Relaxed structures: amorphous SiO2/HfO2 with an oxide layer of 75% Sc and 25% Te

Each slab has the added oxide between SiO2 below and HfO2 above. Learned potentials melted, quenched and relaxed it. DFT then relaxed only its middle, for up to 12 steps.

A slab (Hf24O109Sc6Si24Te2), relaxed in r2SCAN:
165
Lattice="10.5 0 0 0 10.5 0 0 0 29" pbc="T T F"
O 4.05 3.231 5.178
O 6.595 4.036 5.25
O 1.349 4.02 5.43
O 7.47 6.649 5.441
O 6.12 1.372 5.587
O 5.039 7.69 5.596
O 3.249 5.728 5.661
Si 5.555 2.891 5.763
O 9.084 4.483 5.849
O 6.96 9.418 5.798
Si 2.902 4.169 5.91
Si 7.578 5.099 6.015
Si 6.583 7.89 6.077
O 8.576 0.774 6.269
Si 0.034 3.964 6.415
Si 3.808 7.034 6.425
Si 7.029 0.372 6.524
O 2.605 8.134 6.535
O 0.008 2.388 6.803
O 0.534 10.145 6.767
Si 9.966 0.881 7.079
O 5.448 2.96 7.369
Si 1.488 8.949 7.42
O 2.979 3.756 7.502
O 6.995 5.216 7.55
O 0.316 5.029 7.606
O 6.71 7.757 7.702
O 4.504 6.445 7.799
O 0.514 7.755 7.976
O 6.599 0.377 8.148
Si 4.164 3.02 8.326
Si 6.077 6.374 8.268
O 2.411 9.719 8.506
O 9.461 0.794 8.609
Si 0.559 6.25 8.617
O 3.743 1.508 8.734
Si 7.946 0.354 9.153
O 1.979 6.16 9.418
Si 2.922 0.36 9.534
O 4.775 3.739 9.709
O 9.846 6.239 9.71
O 6.082 6.035 9.845
O 8.096 9.443 9.898
O 7.548 1.46 10.232
O 1.582 0.824 10.373
O 7.527 3.963 10.351
O 4.146 10.266 10.42
O 9.961 2.655 10.489
Si 6.014 4.531 10.461
Si 8.389 2.69 10.842
O 2.018 3.289 10.835
Si 2.349 6.669 10.922
O 3.404 7.902 10.884
Si 0.928 2.16 11.096
Si 9.824 6.536 11.317
O 6.082 8.571 11.297
Si 4.502 8.986 11.341
Si 7.683 8.918 11.377
O 0.89 7.073 11.628
O 8.684 7.676 11.679
O 3.106 5.614 11.853
O 5.587 4.45 12.032
Sc 3.339 3.66 12.208
O 9.53 5.205 12.155
O 8.244 2.374 12.444
O 7.933 10.123 12.488
O 0.588 2.025 12.718
O 3.26 1.531 12.847
O 5.845 1.151 12.94
O 4.233 9.497 12.862
Si 7.455 1.071 13.099
Si 4.412 0.531 13.379
Sc 10.078 3.861 13.477
O 1.689 4.291 13.514
Si 5.724 4.685 13.704
O 4.421 3.765 14.117
Te 2.047 6.036 14.123
O 5.378 6.198 14.127
Sc 1.748 1.283 14.331
O 7.076 4.064 14.312
O 0.202 6.037 14.594
O 7.805 1.238 14.657
O 4.064 0.371 14.971
O 9.537 3.49 15.317
O 0.207 0.694 15.442
O 9.407 8.54 15.423
O 2.095 2.583 15.699
O 2.869 5.483 15.764
Hf 8.866 10.491 15.916
Sc 4.939 6.47 16.048
Hf 7.585 3.169 16.098
Sc 3.93 3.436 16.097
Te 9.562 6.827 16.132
O 6.802 9.907 16.402
O 5.64 2.158 16.602
O 5.757 4.778 16.643
Sc 0.261 2.478 16.718
Hf 5.009 0.304 16.78
O 6.565 7.21 16.875
O 8.751 1.748 17.043
O 0.706 7.067 17.045
O 3.241 0.566 17.682
O 8.328 4.292 17.716
O 3.592 7.09 17.724
O 8.915 9.883 17.82
O 0.524 4.135 17.949
O 3.217 4.106 17.87
Hf 1.936 5.716 18.063
O 8.761 7.267 18.062
Hf 7.154 8.745 18.111
Hf 6.928 5.635 18.315
O 5.279 9.462 18.443
O 0.568 1.396 18.599
Hf 2.247 0.488 19.314
O 5.923 4.226 19.261
Hf 9.466 0.497 19.421
Hf 9.597 4.189 19.434
O 6.208 7.238 19.382
Hf 4.316 7.821 19.44
Hf 4.101 3.941 19.634
O 0.541 6.057 19.578
Hf 9.985 7.764 19.645
O 0.48 9.508 19.626
O 3.238 5.793 19.931
O 3.055 2.218 20.047
O 8.757 2.363 19.959
O 8.373 5.665 19.998
O 8.309 9.199 20.03
O 3.062 9.265 20.048
O 4.376 0.544 21.682
O 9.625 0.545 21.675
O 4.373 4.04 21.682
O 9.623 4.042 21.677
O 4.371 7.538 21.676
O 9.621 7.54 21.671
O 1.846 0.543 21.876
O 7.093 0.539 21.872
O 1.843 4.041 21.876
O 7.092 4.038 21.875
O 1.84 7.541 21.865
O 7.091 7.54 21.865
Hf 2.96 2.293 22.166
Hf 8.209 2.29 22.159
Hf 2.957 5.793 22.16
Hf 8.207 5.79 22.154
Hf 2.957 9.29 22.157
Hf 8.207 9.29 22.152
Hf 0.371 0.54 23.263
Hf 5.622 0.537 23.267
Hf 0.368 4.041 23.265
Hf 5.621 4.039 23.267
Hf 0.368 7.54 23.257
Hf 5.62 7.538 23.26
O 4.323 2.293 23.646
O 9.572 2.293 23.637
O 4.321 5.793 23.637
O 9.57 5.796 23.633
O 4.323 9.289 23.632
O 9.572 9.291 23.627
O 1.514 2.291 23.69
O 6.766 2.287 23.686
O 1.513 5.793 23.684
O 6.765 5.791 23.682
O 1.515 9.288 23.682
O 6.766 9.286 23.682

A slab (Hf24O109Sc6Si24Te2), relaxed in r2SCAN:
165
Lattice="10.5 0 0 0 10.5 0 0 0 29" pbc="T T F"
O 5.556 5.339 5.237
O 2.915 6.08 5.264
O 3.831 10.454 5.277
O 4.749 7.971 5.358
O 6.627 9.704 5.381
O 1.243 9.675 5.512
Si 4.431 6.442 5.743
O 7.293 3.114 5.79
O 9.223 9.119 5.78
Si 5.069 9.499 5.817
O 1.045 4.351 5.898
O 0.517 7.113 5.896
Si 2.395 0.167 6.075
O 1.891 1.73 6.13
O 9.864 2.401 6.201
Si 6.113 4.17 6.236
Si 1.555 5.878 6.154
Si 0.204 8.68 6.288
Si 7.862 9.688 6.458
Si 0.844 2.901 6.634
O 4.822 3.277 6.708
Si 8.362 2.306 6.767
O 8.015 0.734 6.946
O 4.457 6.346 7.357
O 5.171 9.845 7.416
O 6.718 4.893 7.575
O 2.683 10.059 7.562
O 1.917 5.953 7.735
O 7.599 8.615 7.673
O 0.293 8.938 7.895
O 8.348 3.036 8.238
O 0.941 3.118 8.248
Si 4.509 2.993 8.288
Si 3.371 5.82 8.42
Si 4.021 10.445 8.397
O 3.85 1.557 8.487
Si 7.117 3.914 8.818
O 3.652 4.265 8.837
O 5.896 2.909 9.109
Si 7.529 8.754 9.293
Si 10.481 8.698 9.431
O 0.174 7.105 9.57
O 3.36 6.636 9.833
O 7.346 7.231 9.823
O 8.995 9.203 9.802
O 4.052 9.729 9.838
Si 1.126 3.004 9.855
O 6.551 9.85 9.973
O 7.377 4.686 10.207
O 0.717 4.519 10.268
O 0.237 1.767 10.491
O 2.59 2.644 10.481
O 0.846 9.597 10.452
Si 0.3 5.998 10.735
Si 7.764 6.09 10.896
Si 5.23 10.092 10.947
O 4.769 1.154 11.277
O 9.319 5.922 11.346
Si 0.697 0.441 11.358
Si 3.072 6.44 11.43
Si 3.296 1.712 11.617
O 1.423 6.659 11.74
O 3.317 4.874 11.763
O 2.204 0.575 11.931
O 7.133 6.595 12.313
O 5.486 9.361 12.321
O 3.79 7.301 12.512
O 10.215 0.228 12.635
Te 7.94 8.334 12.843
O 1.071 4.108 12.908
O 3.381 2.615 12.986
Si 2.726 4.137 13.053
O 9.583 7.802 13.519
Sc 1.197 8.145 13.862
Sc 4.621 8.361 13.979
Te 10.247 3.573 14.176
O 2.891 9.231 14.187
Si 10.272 0.578 14.283
O 0.717 1.957 14.406
O 6.897 8.27 14.364
O 3.103 4.604 14.5
O 8.812 1.109 14.732
O 5.94 2.86 14.918
O 0.536 9.864 14.989
Sc 4.019 2.554 15.206
O 1.721 7.161 15.362
O 0.27 4.467 15.671
Hf 7.298 1.974 15.942
O 3.655 0.756 16.1
O 4.834 8.104 16.051
Sc 2.428 9.575 16.127
O 6.407 0.282 16.227
Sc 2.172 5.411 16.216
Sc 6.844 8.885 16.319
O 3.504 3.591 16.741
O 8.448 2.913 17.252
O 8.462 8.847 17.471
O 3.408 5.97 17.745
O 0.914 8.94 17.662
O 5.905 2.412 17.752
O 0.76 2.717 17.783
O 0.799 5.836 17.821
O 8.751 5.92 17.829
Hf 4.832 0.531 17.877
O 5.932 5.864 17.912
O 3.438 9.402 17.988
Hf 9.903 4.135 18.099
O 5.962 9.236 18.121
Hf 4.69 4.226 18.207
Hf 4.632 7.594 18.237
Hf 9.878 7.583 18.173
O 3.419 1.378 18.917
O 8.432 0.683 19.293
Hf 7.333 2.336 19.386
Hf 1.811 2.372 19.393
Hf 7.357 5.878 19.409
Hf 1.897 9.283 19.379
O 3.169 4.12 19.514
Hf 2.06 5.844 19.457
Hf 7.485 9.464 19.457
O 8.478 4.038 19.592
O 3.175 7.579 19.681
O 8.522 7.657 19.718
O 5.942 0.629 19.81
O 0.943 0.544 19.885
O 5.955 4.087 19.861
O 0.618 4.222 19.887
O 5.93 7.489 19.881
O 0.643 7.627 19.86
O 1.847 2.356 21.529
O 7.097 2.356 21.527
O 1.848 5.856 21.531
O 7.098 5.858 21.529
O 1.851 9.351 21.534
O 7.099 9.354 21.529
O 4.571 2.364 21.723
O 9.82 2.355 21.721
O 4.569 5.867 21.725
O 9.821 5.859 21.725
O 4.571 9.361 21.724
O 9.822 9.355 21.724
Hf 0.436 0.607 22.012
Hf 5.686 0.612 22.01
Hf 0.436 4.107 22.011
Hf 5.685 4.115 22.011
Hf 0.44 7.607 22.016
Hf 5.688 7.613 22.013
Hf 3.1 2.362 23.113
Hf 8.348 2.355 23.111
Hf 3.1 5.863 23.117
Hf 8.351 5.857 23.114
Hf 3.103 9.36 23.118
Hf 8.351 9.355 23.114
O 1.805 0.612 23.486
O 4.246 0.614 23.535
O 7.053 0.61 23.485
O 9.496 0.606 23.536
O 1.804 4.112 23.487
O 4.247 4.114 23.537
O 7.054 4.111 23.485
O 9.495 4.104 23.535
O 1.809 7.607 23.492
O 4.252 7.614 23.544
O 7.059 7.608 23.487
O 9.5 7.608 23.542

A slab (Hf24O109Sc6Si24Te2), relaxed in r2SCAN:
165
Lattice="10.5 0 0 0 10.5 0 0 0 29" pbc="T T F"
O 7.792 6.409 5.313
O 9.318 0.576 5.426
O 5.131 6.697 5.421
O 4.4 3.028 5.503
O 6.5 4.325 5.466
O 0.735 9.336 5.45
O 9.634 3.344 5.597
O 1.735 3.892 5.688
O 2.828 7.731 5.71
O 7.236 1.981 5.752
O 10.344 5.91 5.804
Si 6.416 5.857 5.887
Si 8.843 1.992 6.087
Si 5.953 2.95 6.068
O 9.013 8.357 6.066
Si 0.259 4.372 6.207
Si 9.833 9.723 6.163
Si 9.035 6.769 6.268
Si 2.049 9.017 6.308
Si 3.193 3.701 6.416
O 2.794 10.474 6.415
Si 3.943 6.858 6.523
O 3.531 5.275 6.897
O 3.059 2.506 7.538
O 6.294 5.914 7.517
O 9.304 1.963 7.656
O 5.747 2.725 7.657
Si 2.815 0.906 7.768
O 0.318 4.396 7.835
O 8.743 6.346 7.841
O 4.352 7.884 7.76
O 1.593 8.544 7.79
O 9.842 10.011 7.763
Si 10.226 0.905 8.49
O 1.346 0.961 8.459
Si 7.461 5.685 8.619
O 3.918 0.04 8.653
O 7.516 4.09 8.936
O 1.764 6.329 8.941
Si 4.318 8.965 9
Si 6.418 2.944 9.091
Si 0.718 5.137 9.235
Si 1.732 7.905 9.267
O 7.206 1.627 9.555
O 5.763 8.83 9.75
O 6.862 6.368 9.942
O 3.099 8.438 9.941
O 9.677 0.846 10.05
O 9.928 5.819 10.015
O 5.325 3.39 10.172
O 1.489 4.196 10.273
O 0.514 8.177 10.316
O 8.429 8.248 10.272
Si 6.844 7.882 10.519
Si 9.695 7.294 10.697
Si 8.188 1.214 10.755
O 1.903 1.776 11.089
O 7.342 0.039 11.517
Si 2.108 3.32 11.506
Si 5.128 3.345 11.776
O 8.695 2.211 11.908
Sc 0.178 1.699 12.049
O 3.581 3.754 11.982
O 6.538 7.717 12.117
O 5.516 1.872 12.294
O 9.457 7.007 12.274
O 6.089 4.364 12.564
Si 6.27 0.508 12.692
O 3.752 7.433 12.74
O 5.04 9.926 12.692
O 1.028 3.425 12.778
Te 5.257 8.191 13.469
O 0.317 0.597 13.654
O 0.861 8.561 13.723
O 8.247 5.17 13.836
Si 9.326 6.36 13.784
Sc 2.078 7.006 13.913
Te 9.698 9.343 13.866
Si 6.695 4.713 14.031
O 7.099 0.54 14.065
O 0.28 5.825 14.195
O 2.746 5.162 14.526
O 5.844 5.958 14.606
Sc 1.127 4.058 14.818
O 8.97 7.633 14.775
O 6.648 3.421 15.039
Sc 8.023 1.944 15.114
O 9.951 2.515 15.442
O 2.3 2.429 15.472
O 3.1 7.635 15.457
Hf 0.953 0.998 15.607
Sc 4.178 5.824 15.66
O 9.8 9.89 15.679
O 1.685 10.061 16.815
O 1.026 4.429 16.985
O 7.704 1.687 17.052
O 4.401 4.358 17.052
O 0.861 7.374 17.241
O 4.465 1.87 17.339
O 7.962 4.204 17.344
O 4.601 6.969 17.335
O 7.828 7.016 17.282
Hf 9.451 8.284 17.291
O 4.555 9.514 17.263
O 7.76 9.519 17.269
Hf 2.778 8.396 17.388
O 0.878 1.855 17.506
Hf 2.714 3.041 17.517
Hf 6.178 3.149 17.534
Sc 9.736 3.198 17.621
Hf 6.188 8.384 17.789
O 9.841 9.821 18.605
Hf 7.952 0.487 18.743
Hf 0.941 5.82 18.66
Hf 4.457 0.441 18.785
Hf 7.982 5.655 18.787
Hf 1.059 0.368 18.852
O 2.659 4.558 18.934
Hf 4.402 5.652 18.862
O 6.117 4.554 18.993
O 9.815 4.661 18.999
O 2.707 7.098 19.126
O 9.62 7.157 19.139
O 2.728 9.751 19.076
O 2.72 1.826 19.222
O 9.519 1.839 19.225
O 6.264 1.874 19.187
O 6.196 9.836 19.197
O 6.194 7.07 19.312
O 0.935 0.712 20.9
O 4.432 0.713 20.9
O 7.933 0.714 20.901
O 0.935 5.964 20.892
O 4.435 5.965 20.892
O 7.936 5.965 20.893
O 0.935 3.239 21.09
O 4.432 3.239 21.087
O 7.933 3.241 21.089
O 0.934 8.491 21.09
O 4.44 8.492 21.089
O 7.938 8.493 21.086
Hf 2.683 2.122 21.382
Hf 6.182 2.125 21.379
Hf 9.683 2.124 21.381
Hf 2.687 7.376 21.372
Hf 6.188 7.376 21.373
Hf 9.685 7.375 21.375
Hf 0.936 4.712 22.477
Hf 4.434 4.712 22.475
Hf 7.935 4.712 22.477
Hf 0.935 9.959 22.483
Hf 4.437 9.959 22.483
Hf 7.937 9.96 22.483
O 2.683 6.005 22.845
O 6.185 6.007 22.847
O 9.688 6.005 22.849
O 2.683 0.752 22.858
O 6.18 0.757 22.856
O 9.687 0.755 22.856
O 2.685 3.562 22.907
O 6.183 3.567 22.901
O 9.684 3.564 22.904
O 2.688 8.81 22.902
O 6.19 8.813 22.905
O 9.683 8.811 22.907

A slab (Hf24O109Sc6Si24Te2), relaxed in r2SCAN:
165
Lattice="10.5 0 0 0 10.5 0 0 0 29" pbc="T T F"
O 3.676 7.601 5.218
O 5.307 5.463 5.433
O 3.082 10.198 5.351
O 2.122 2.226 5.514
O 2.661 4.949 5.508
O 0.123 4.007 5.709
O 5.762 9.239 5.724
Si 3.829 6.07 5.815
O 0.396 0.261 5.942
Si 4.127 9.036 5.897
O 7.866 4.524 5.966
O 7.292 7.121 5.958
O 8.358 9.813 6.021
Si 1.979 0.696 6.09
O 8.884 2.026 6.067
Si 1.704 3.715 6.071
Si 6.698 5.622 6.314
Si 9.169 3.607 6.391
Si 7.172 8.71 6.39
Si 9.377 0.523 6.52
O 3.804 6.419 7.397
O 4.008 9.13 7.513
O 2.336 0.606 7.685
O 1.901 3.538 7.673
O 6.119 5.39 7.865
O 9.402 3.874 7.977
O 7.287 8.563 8.024
O 9.405 0.626 8.147
O 8.967 6.445 8.26
Si 3.455 10.267 8.509
Si 4.685 5.792 8.589
Si 9.754 5.168 8.882
O 0.86 5.498 8.934
Si 8.414 7.812 8.935
O 4.608 0.813 9.031
Si 2.032 4.358 9.049
O 3.588 4.767 9.178
O 9.626 8.83 9.225
Si 9.365 10.395 9.563
O 4.954 6.933 9.703
O 2.737 9.463 9.727
O 7.993 0.123 10.381
O 5.094 3.13 10.408
O 1.773 3.472 10.405
O 9.358 4.794 10.408
O 7.924 7.369 10.389
O 0.051 0.428 10.499
Si 4.711 1.575 10.466
O 5.865 9.173 10.518
O 6.696 5.022 10.902
Si 5.145 7.83 11.04
O 1.671 7.224 11.057
Si 2.396 8.642 11.083
O 3.257 1.446 11.179
Si 6.772 10.21 11.364
O 5.772 0.985 11.539
Si 5.379 4.294 11.519
Si 7.355 6.375 11.492
Si 2.222 2.585 11.686
O 4.173 5.301 11.779
O 3.813 8.28 11.829
Si 9.582 4.71 12.022
Si 0.438 0.257 12.054
O 1.615 9.632 12.133
O 6.135 7.185 12.154
Sc 2.322 5.83 12.328
O 1.026 1.747 12.426
O 0.583 4.906 12.47
O 8.51 5.95 12.566
O 8.844 3.506 12.799
O 7.165 9.715 12.832
O 2.924 3.366 12.932
O 5.884 3.586 12.927
O 9.839 10.367 13.122
Sc 4.514 2.52 13.959
Hf 7.548 4.333 14.121
O 2.082 6.741 14.172
Sc 8.488 9.461 14.196
O 9.961 7.918 14.526
O 3.066 1.193 14.609
O 6.374 5.916 14.568
Te 1.325 8.317 14.71
Te 1.612 2.274 14.921
O 8.945 5.005 15.435
O 0.555 0.734 15.516
O 4.372 3.531 15.537
O 7.167 3.1 15.646
O 8.393 0.301 15.821
O 7.755 8.234 16.005
Hf 6.026 6.994 16.106
Sc 9.263 6.735 16.249
O 4.739 8.517 16.27
Si 9.709 1.017 16.375
O 0.989 7.843 16.558
O 2.07 2.724 16.745
O 9.778 2.567 16.886
Hf 7.982 3.87 17.231
O 7.443 5.907 17.332
Hf 4.234 3.896 17.416
O 4.905 5.859 17.384
O 9.88 0.048 17.741
O 9.88 5.136 17.792
Hf 7.784 9.408 17.816
O 6.177 0.144 17.861
O 2.49 4.944 17.891
O 2.611 9.982 17.944
Hf 0.861 3.768 18.034
Hf 4.57 9.247 18.093
O 9.346 7.939 18.25
O 6.154 3.783 18.257
Hf 0.864 9.033 18.266
O 6.434 8.027 18.456
O 4.082 2.288 18.711
O 8.121 2.356 18.896
Hf 6.139 5.989 19.093
O 3.958 7.699 19.174
Sc 5.964 1.607 19.275
O 0.859 2.272 19.294
Sc 2.685 1.003 19.418
Hf 9.767 6.318 19.443
O 1.087 7.471 19.427
Hf 9.593 1.201 19.51
Hf 2.763 6.226 19.454
O 8.156 10.215 19.759
O 0.861 4.988 19.879
O 4.43 5.08 19.896
O 7.971 5.388 19.866
O 0.821 10.273 19.897
O 4.454 10.496 19.867
O 2.678 1.038 21.515
O 6.178 1.041 21.51
O 9.669 1.04 21.512
O 2.68 6.29 21.52
O 6.182 6.293 21.521
O 9.671 6.291 21.523
O 2.682 3.761 21.708
O 6.179 3.764 21.714
O 9.677 3.764 21.711
O 2.681 9.011 21.711
O 6.184 9.01 21.714
O 9.68 9.011 21.711
Hf 0.93 4.878 22
Hf 4.431 4.877 22.002
Hf 7.928 4.881 22.005
Hf 0.93 10.126 21.997
Hf 4.433 10.125 21.995
Hf 7.93 10.127 21.995
Hf 2.68 2.288 23.098
Hf 6.179 2.287 23.098
Hf 9.676 2.29 23.097
Hf 2.681 7.54 23.103
Hf 6.182 7.54 23.108
Hf 9.68 7.541 23.107
O 0.923 0.993 23.468
O 4.432 0.991 23.468
O 7.925 0.994 23.469
O 0.931 3.434 23.52
O 4.428 3.433 23.527
O 7.928 3.436 23.527
O 0.931 6.244 23.475
O 4.431 6.243 23.477
O 7.928 6.244 23.485
O 0.931 8.686 23.526
O 4.431 8.685 23.525
O 7.933 8.689 23.53

A slab (Hf24O109Sc6Si24Te2), relaxed in r2SCAN:
165
Lattice="10.5 0 0 0 10.5 0 0 0 29" pbc="T T F"
O 2.317 4.683 5.185
O 10.159 4.002 5.347
O 4.77 3.497 5.378
O 4.715 6.122 5.455
O 7.372 3.883 5.737
Si 3.841 4.795 5.777
O 1.594 2.268 5.959
Si 1.159 3.825 5.973
O 6.919 7.622 5.989
O 6.469 1.469 6.21
O 2.811 0.039 6.331
Si 6.066 3.047 6.261
Si 8.874 3.632 6.299
O 8.157 9.908 6.332
Si 5.41 7.195 6.465
O 4.389 8.449 6.533
O 8.982 2.022 6.592
O 9.612 7.793 6.746
Si 7.846 0.887 6.888
Si 8.081 8.376 6.873
Si 2.26 1.358 7.107
Si 3.17 9.232 7.224
O 3.602 4.779 7.376
O 1.856 8.238 7.391
O 1.033 4.197 7.56
O 8.996 4.578 7.621
O 5.712 3.369 7.833
O 3.384 2.216 7.92
Si 0.318 7.854 7.866
O 5.585 6.609 7.98
O 1.217 0.791 8.21
Si 4.162 3.597 8.319
O 7.567 8.204 8.432
O 7.768 0.681 8.473
Si 10.361 4.846 8.474
O 0.245 6.421 8.64
O 3.718 9.927 8.601
O 10.392 9.069 8.843
Si 6.689 7.03 9.159
Si 0.502 10.468 9.423
O 7.627 5.83 9.809
O 4.144 3.996 9.88
O 10.076 4.453 10.036
Si 8.027 0.749 10.068
Si 3.468 10.431 10.11
O 9.692 0.584 10.193
O 4.081 1.372 10.4
O 1.837 10.246 10.362
O 6.011 7.693 10.456
O 7.431 2.147 10.566
O 7.057 10.09 10.783
Te 9.191 5.866 11.073
O 4.306 9.462 11.085
Sc 5.597 2.352 11.152
Si 3.455 4.315 11.345
O 3.035 5.877 11.342
Si 5.866 9.072 11.296
O 2.202 3.298 11.648
O 1.811 8.274 12.108
O 4.651 3.878 12.352
O 8.71 4.876 12.523
Si 2.151 6.703 12.454
O 1.233 0.758 12.563
O 0.764 5.894 12.565
O 5.708 1.457 12.931
Si 1.754 2.319 12.865
O 5.935 8.828 12.875
Si 1.633 9.667 12.96
O 8.45 1.296 13.155
O 0.435 2.925 13.588
O 3.025 6.653 13.832
O 0.176 9.434 13.8
Si 7.038 1.273 13.87
O 2.964 2.084 13.914
O 2.788 9.729 14.044
Sc 10.395 4.899 14.12
Sc 10.053 1.127 14.249
Sc 4.757 2.941 14.266
Si 6.263 8.938 14.451
O 9.791 6.929 14.625
O 7.255 7.704 14.707
O 6.92 10.402 14.723
O 6.732 2.619 14.805
Si 2.972 5.776 15.213
O 4.131 4.582 15.273
O 1.478 5.211 15.307
Te 0.417 8.224 15.336
Sc 2.88 0.607 15.425
O 5.059 8.847 15.545
O 1.018 1.015 15.741
O 9.096 1.833 15.886
O 9.272 4.794 16.002
Hf 8.172 6.75 16.105
O 4.358 1.727 16.171
O 9.513 9.047 16.224
Sc 7.833 3.401 16.285
O 6.735 5.334 16.347
O 3.505 6.557 16.534
Hf 4.887 5.126 17.235
Hf 10.325 1.491 17.442
O 10.125 6.898 17.487
O 7.344 7.866 17.542
Hf 5.033 8.604 17.501
O 0.991 3.219 17.65
O 6.296 3.257 17.733
O 0.835 10.221 17.832
O 5.958 10.449 17.866
Hf 10.216 4.892 18.03
O 3.395 9.529 17.997
Hf 4.939 1.739 18.053
O 8.977 3.084 18.195
O 3.807 3.794 18.333
O 5.228 6.738 18.326
O 8.922 0.211 18.428
Hf 9.924 8.777 18.402
O 8.472 5.379 18.999
O 3.391 1.455 19.288
Hf 2.129 3.209 19.339
Hf 7.415 3.55 19.445
Hf 7.051 6.894 19.386
Hf 7.28 10.201 19.407
Hf 2.102 10.278 19.357
O 0.846 4.827 19.701
O 8.494 8.473 19.741
O 0.885 1.546 19.753
O 6.405 1.647 19.795
O 0.842 8.698 19.834
O 5.939 8.651 19.824
O 6.149 5.017 19.892
O 2.057 3.324 21.496
O 7.308 3.321 21.5
O 2.053 6.831 21.494
O 7.305 6.82 21.498
O 2.059 10.322 21.492
O 7.311 10.316 21.5
O 4.785 3.322 21.694
O 10.032 3.324 21.688
O 4.78 6.822 21.691
O 10.029 6.825 21.688
O 4.785 10.322 21.693
O 10.034 10.323 21.687
Hf 0.65 1.573 21.977
Hf 5.9 1.571 21.986
Hf 0.646 5.076 21.979
Hf 5.897 5.074 21.984
Hf 0.649 8.574 21.976
Hf 5.898 8.572 21.984
Hf 3.313 3.321 23.081
Hf 8.565 3.321 23.081
Hf 3.31 6.824 23.079
Hf 8.562 6.822 23.08
Hf 3.312 10.321 23.078
Hf 8.567 10.319 23.08
O 2.021 1.575 23.449
O 2.017 5.078 23.45
O 2.02 8.579 23.45
O 4.461 1.571 23.506
O 7.274 1.574 23.455
O 9.714 1.571 23.501
O 4.458 5.073 23.506
O 7.271 5.074 23.454
O 9.711 5.073 23.503
O 4.46 8.57 23.506
O 7.271 8.571 23.456
O 9.713 8.573 23.503
